Relaxed structures: I-42m Zr3GeO8(101) on Imm2 SrSi6N8(110)

1 cell of Zr3GeO8(101) on 1 of SrSi6N8(110), with [010] along [001]; the film is strained by +4.9% and −4.0% in the plane and +0.2% along its normal. The learned potential PET-MAD placed the film on the substrate, for up to three pairs of terminations. DFT then relaxed up to 6 Å on each side of the interface, with the rest of the substrate held and the rest of the film rigid, and the same atoms of each slab alone.

The slab of Imm2 SrSi6N8(110) alone (32 N, 24 Si and 4 Sr atoms), relaxed in r2SCAN+rVV10:
60
Lattice="4.8067 0 0 -2.4033 6.0773 0 0 0 38.4" pbc="T T F"
N 0.608 4.016 7.086
Si 0.483 2.407 7.35
Si -0.137 4.965 8.208
N -1.733 4.891 8.523
N 0.266 1.736 8.854
Si -0.004 0.119 9.335
N 0.678 5.882 9.431
Sr 2.47 2.981 10.235
Si -0.051 5.607 11.015
N -1.741 6.016 10.951
N 0.262 4.015 11.45
N 3.057 0.735 12.087
Si -0.089 0.347 12.437
Si -0.054 3.345 12.945
N 0.646 1.758 13.111
N 3.05 3.194 13.295
Si 2.349 1.606 13.461
Si 2.312 4.617 13.965
N 0.65 4.217 14.304
N 2.671 0.921 14.952
Si -0.054 5.415 15.385
N -1.757 5.046 15.477
Sr 0 1.981 16.201
N 0.646 4.993 16.924
Si 2.349 4.623 17.017
N 2.671 3.04 17.45
N -1.753 5.822 18.098
Si -0.091 5.422 18.437
Si 2.349 2.355 18.941
N 3.05 0.767 19.107
N 0.646 2.204 19.291
Si -0.054 0.616 19.457
Si -0.091 3.626 19.961
N 3.054 3.226 20.3
N -2.136 6.008 20.948
Si 2.349 4.425 21.381
N 0.646 4.056 21.474
Sr 2.403 0.99 22.197
N 3.05 4.003 22.92
Si -0.054 3.633 23.013
N 0.268 2.05 23.446
N 0.65 4.831 24.094
Si 2.312 4.432 24.433
Si -0.054 1.365 24.937
N -1.757 5.854 25.103
N 3.05 1.213 25.287
Si -0.054 5.703 25.453
Si 2.316 2.63 25.959
N 0.655 2.239 26.308
N 0.261 5.036 26.954
N 3.069 3.027 27.449
Si -0.051 3.442 27.384
Sr 4.787 0.008 28.201
N 0.685 3.166 28.966
Si 2.407 2.851 29.069
N 2.685 1.241 29.566
N 3.083 4.149 29.896
Si -0.126 4.105 30.17
Si 2.784 0.569 31.083
N 0.657 5.04 31.263

The strained slab of I-42m Zr3GeO8(101) alone (4 Ge, 32 O and 12 Zr atoms), relaxed in r2SCAN+rVV10:
48
Lattice="4.8067 0 0 -2.4033 6.0773 0 0 0 30.72" pbc="T T F"
O 0.675 3.159 6.596
Zr 1.911 4.751 7.201
O -1.135 5.687 7.181
O 3.69 0.78 7.422
Ge -0.299 2.327 7.793
O 3.124 3.346 8.299
Zr 2.073 0.198 8.912
O 0.981 4.645 8.898
O 0.785 1.946 9.172
O 3.116 1.476 10.18
Zr 2.125 3.439 10.32
O -1.604 5.44 10.277
Zr -0.232 0.802 11.408
O 0.96 4.982 11.354
O 1.132 2.286 11.848
O 3.432 3.362 12.028
Ge -0.277 4.642 12.545
O -1.355 5.944 13.078
O 3.557 0.833 13.184
Zr 2.194 2.253 13.662
O 0.793 4.263 13.905
O 3.102 3.755 14.696
Zr 2.127 5.776 14.807
O 0.699 1.721 14.919
O 3.196 1.213 15.71
Zr -0.209 3.222 15.952
O 1.154 4.642 16.43
O -1.354 5.61 16.536
Ge 2.127 0.834 17.07
O 1.049 2.135 17.603
O 3.557 3.102 17.709
Zr 2.194 4.522 18.186
O 3.196 0.455 18.429
O -1.724 6.059 19.227
Zr -0.267 1.995 19.309
O 0.655 4.046 19.371
O 3.209 3.549 20.176
Zr -0.21 5.596 20.47
O 3.56 0.918 21.01
O 1.065 1.815 21.041
Ge 2.208 3.05 21.512
O 1.066 4.366 21.874
O -1.179 5.595 22.388
Zr -0.24 1 22.876
O 3.291 2.834 22.862
Zr 0.022 4.306 23.55
O 0.681 2.455 23.929
O 1.188 5.842 24.135

The interface (4 Ge, 32 N, 32 O, 24 Si, 4 Sr and 12 Zr atoms), relaxed in r2SCAN+rVV10:
108
Lattice="4.8067 0 0 -2.4033 6.0773 0 0 0 56" pbc="T T F"
N 0.608 4.016 6.957
Si 0.483 2.407 7.22
Si -0.137 4.965 8.079
N -1.733 4.891 8.394
N 0.266 1.736 8.725
Si -0.004 0.119 9.206
N 0.678 5.882 9.302
Sr 2.47 2.981 10.106
N -1.741 6.016 10.822
Si -0.051 5.607 10.886
N 0.262 4.015 11.321
N 3.057 0.735 11.957
Si -0.089 0.347 12.308
Si -0.054 3.345 12.816
N 0.646 1.758 12.982
N 3.05 3.194 13.165
Si 2.349 1.606 13.331
Si 2.312 4.617 13.835
N 0.65 4.217 14.174
N 2.671 0.921 14.823
N -1.757 5.046 15.348
Si -0.054 5.415 15.256
Sr 0 1.981 16.072
N 0.646 4.993 16.795
Si 2.349 4.623 16.887
N 2.671 3.04 17.32
N -1.753 5.822 17.969
Si -0.091 5.422 18.308
Si 2.349 2.355 18.812
N 3.05 0.767 18.978
N 0.646 2.204 19.161
Si -0.054 0.616 19.328
Si -0.091 3.626 19.831
N 3.054 3.226 20.171
N -2.136 6.008 20.819
N 0.646 4.056 21.344
Si 2.349 4.425 21.252
Sr 2.403 0.99 22.068
N 3.05 4.003 22.791
Si -0.054 3.633 22.884
N 0.268 2.05 23.316
N 0.65 4.831 23.965
Si 2.312 4.432 24.304
Si -0.054 1.365 24.808
N -1.757 5.854 24.974
N 3.05 1.213 25.157
Si -0.054 5.703 25.323
Si 2.318 2.628 25.831
N 0.653 2.249 26.171
N 0.262 5.046 26.836
Si -0.049 3.451 27.233
N 3.088 2.959 27.347
Sr 4.544 0.226 28.132
N 0.667 3.089 28.805
Si 2.394 2.921 28.939
N 2.803 1.497 29.72
N -1.715 4.346 29.672
Si -0.126 3.886 30.092
N 0.773 5.124 30.801
Si 2.627 0.614 31.087
O -0.565 3.076 31.488
O 1.094 0.689 31.765
Zr 2.656 4.778 31.792
O 3.473 0.699 32.663
Zr 0.272 2.257 33.09
O 1.796 3.616 33.288
O -0.801 4.737 33.622
Ge 2.59 0.013 34.119
O 1.489 1.269 34.628
O -0.807 2.262 34.786
Zr 2.694 3.755 35.232
O 1.38 5.704 35.328
O -1.201 5.277 36.272
Zr 0.206 1.206 36.408
O 1.157 3.232 36.444
O 3.67 2.735 37.286
Zr 0.265 4.744 37.529
O 4.031 0.086 38.006
O 1.523 1.054 38.112
Ge 2.601 2.356 38.646
O 1.523 3.657 39.179
O -0.776 4.624 39.285
Zr -2.138 6.044 39.763
O 3.671 1.977 40.005
O 1.173 1.469 40.797
Zr 0.198 3.49 40.908
O 1.173 5.511 41.02
O -1.137 5.004 41.81
Zr 2.668 0.936 42.053
O -0.775 2.356 42.531
O 1.523 3.324 42.637
Ge 2.601 4.625 43.171
O 1.523 5.926 43.704
O 1.628 0.816 43.81
Zr 0.25 2.337 44.292
O -0.964 4.253 44.353
O 1.263 3.792 45.429
Zr 0.194 5.794 45.376
O 3.578 1.696 45.517
O 1.253 1.209 46.503
Zr 2.551 2.972 46.787
O -0.956 4.596 46.804
O 1.202 5.882 47.4
Ge 0.182 0.829 47.898
O -0.635 2.38 48.266
O 1.739 3.53 48.539
Zr -0.003 4.487 48.488
O 1.157 0.001 49.102

The strained slab of I-42m Zr3GeO8(101) alone (4 Ge, 32 O and 12 Zr atoms), relaxed in r2SCAN+rVV10:
48
Lattice="4.8067 0 0 -2.4033 6.0773 0 0 0 30.72" pbc="T T F"
O -0.689 3.441 6.606
O 1.205 0.754 6.82
Zr -1.854 4.977 7.175
O 3.81 0.378 7.868
Zr 0.283 2.209 7.864
O 1.745 3.698 8.35
O -0.818 4.92 8.86
Ge 2.731 0.157 9.217
O 1.588 1.393 9.695
O -0.731 2.286 9.726
Zr 2.712 3.693 10.262
O 1.329 5.738 10.555
Zr 0.253 1.21 11.419
O -1.224 5.238 11.361
O 1.201 3.232 11.507
O -1.09 2.755 12.305
Zr 0.312 4.764 12.548
O 4.078 0.107 13.025
O 1.57 1.075 13.131
Ge 2.648 2.376 13.665
O 1.57 3.677 14.198
O -0.729 4.644 14.304
Zr -2.091 6.064 14.782
O 3.717 1.997 15.024
O 1.22 1.489 15.816
Zr 0.245 3.51 15.927
O 1.22 5.532 16.038
O -1.09 5.024 16.829
Zr 2.715 0.956 17.072
O -0.729 2.376 17.549
O 1.57 3.344 17.656
Ge 2.648 4.645 18.19
O 1.57 5.947 18.723
O 1.675 0.836 18.829
Zr 0.297 2.358 19.311
O -0.918 4.273 19.372
O 1.31 3.812 20.448
Zr 0.241 5.815 20.395
O 3.625 1.716 20.535
O 1.3 1.229 21.522
Zr 2.598 2.993 21.806
O -0.909 4.616 21.823
O 1.248 5.902 22.419
Ge 0.229 0.849 22.917
O -0.588 2.4 23.285
Zr 0.044 4.507 23.507
O 1.786 3.55 23.558
O 1.204 0.022 24.121

The interface (4 Ge, 32 N, 32 O, 24 Si, 4 Sr and 12 Zr atoms), relaxed in r2SCAN+rVV10:
108
Lattice="4.8067 0 0 -2.4033 6.0773 0 0 0 56" pbc="T T F"
N 0.608 4.016 6.788
Si 0.483 2.407 7.052
Si -0.137 4.965 7.911
N -1.733 4.891 8.225
N 0.266 1.736 8.557
Si -0.004 0.119 9.037
N 0.678 5.882 9.133
Sr 2.47 2.981 9.938
Si -0.051 5.607 10.717
N -1.741 6.016 10.653
N 0.262 4.015 11.152
N 3.057 0.735 11.789
Si -0.089 0.347 12.139
Si -0.054 3.345 12.647
N 0.646 1.758 12.813
N 3.05 3.194 12.997
Si 2.349 1.606 13.163
Si 2.312 4.617 13.667
N 0.65 4.217 14.006
N 2.671 0.921 14.654
Si -0.054 5.415 15.087
N -1.757 5.046 15.18
Sr 0 1.981 15.903
N 0.646 4.993 16.626
Si 2.349 4.623 16.719
N 2.671 3.04 17.152
N -1.753 5.822 17.8
Si -0.091 5.422 18.139
Si 2.349 2.355 18.643
N 3.05 0.767 18.809
N 0.646 2.204 18.993
Si -0.054 0.616 19.159
Si -0.091 3.626 19.663
N 3.054 3.226 20.002
N -2.136 6.008 20.65
Si 2.349 4.425 21.083
N 0.646 4.056 21.176
Sr 2.403 0.99 21.899
N 3.05 4.003 22.622
Si -0.054 3.633 22.715
N 0.268 2.05 23.148
N 0.65 4.831 23.796
Si 2.312 4.432 24.135
Si -0.054 1.365 24.639
N -1.757 5.854 24.805
N 3.05 1.213 24.989
Si -0.054 5.703 25.155
Si 2.32 2.631 25.67
N 0.656 2.246 25.983
N 0.263 5.02 26.646
Si -0.045 3.429 27.057
N 3.072 3.025 27.203
Sr 2.201 5.977 28.068
N 0.688 3.074 28.578
Si 2.365 2.673 28.755
N 2.429 1.068 29.216
N 3.149 3.709 29.929
Si 0.02 3.619 30.041
N 0.811 5.036 30.517
Si 2.444 0.422 30.742
O 0.709 2.635 31.229
O 1.201 0.135 31.826
Zr 2.179 4.155 31.832
Zr -0.016 1.602 32.948
O -0.971 3.643 32.982
O 1.444 5.755 33.002
O 1.344 3.192 33.788
Zr -0.127 5.133 34.08
O 1.033 0.586 34.54
O 3.538 1.609 34.718
Ge 2.394 2.855 35.184
O -1.362 4.182 35.71
O 0.952 5.138 35.825
Zr -0.097 0.517 36.287
O 1.301 2.511 36.52
O 3.814 2.038 37.325
Zr -0.018 4.059 37.437
O 1.411 0.004 37.548
O 1.317 5.574 38.339
Zr 2.318 1.505 38.582
O 0.956 2.925 39.059
O -1.343 3.893 39.166
Ge 2.386 5.194 39.7
O 1.061 0.419 40.233
O 3.359 1.385 40.339
Zr -0.085 2.805 40.816
O 1.316 4.815 41.059
O -0.993 4.308 41.85
Zr 2.386 0.251 41.962
O 1.411 2.273 42.073
O 3.72 1.766 42.864
Zr 2.318 3.774 43.107
O 0.956 5.194 43.584
O 1.06 0.085 43.691
Ge 0.012 1.421 44.216
O 1.096 2.706 44.713
O -1.447 3.71 44.91
Zr -0.138 5.189 45.303
O 3.753 1.027 45.574
O 1.397 0.591 46.326
Zr 2.434 2.539 46.525
O 1.327 4.636 46.66
O -1.182 4.299 47.582
Zr 4.662 0.325 47.69
O 3.271 1.55 48.039
O 0.886 2.391 48.023
Ge 0.42 4.059 48.225
O 1.302 5.17 49.188

The strained slab of I-42m Zr3GeO8(101) alone (4 Ge, 32 O and 12 Zr atoms), relaxed in r2SCAN+rVV10:
48
Lattice="4.8067 0 0 -2.4033 6.0773 0 0 0 32" pbc="T T F"
O 1.349 2.618 7.137
Zr 2.34 4.183 7.811
O -1.145 5.915 7.882
O 1.355 5.88 8.484
Zr 0.35 1.532 8.612
O -0.806 3.48 8.571
O 1.504 3.378 9.609
Zr -0.065 5.173 9.688
O 1.234 0.717 10.305
O 3.739 1.699 10.417
Ge 2.573 2.884 10.965
O -1.244 4.287 11.382
O 1.037 5.285 11.499
Zr -0.011 0.614 11.995
O 1.435 2.633 12.27
O 3.925 2.171 13.018
Zr 0.093 4.192 13.13
O 1.522 0.137 13.241
O 1.428 5.707 14.032
Zr 2.43 1.638 14.275
O 1.067 3.058 14.752
O -1.232 4.026 14.859
Ge 2.497 5.327 15.392
O 1.172 0.552 15.926
O 3.47 1.519 16.032
Zr 0.026 2.938 16.509
O 1.427 4.949 16.752
O -0.882 4.441 17.543
Zr 2.497 0.384 17.654
O 1.522 2.406 17.766
O 3.831 1.899 18.557
Zr 2.43 3.908 18.8
O 1.067 5.327 19.277
O 1.171 0.218 19.384
Ge 0.123 1.554 19.909
O 1.207 2.839 20.406
O -1.336 3.843 20.603
Zr -0.027 5.322 20.996
O 3.864 1.16 21.267
O 1.508 0.724 22.018
Zr 2.545 2.672 22.218
O 1.438 4.769 22.352
O -1.07 4.432 23.275
Zr -0.034 0.458 23.383
O 3.382 1.683 23.731
O 0.997 2.524 23.715
Ge 0.531 4.192 23.917
O 1.413 5.303 24.88
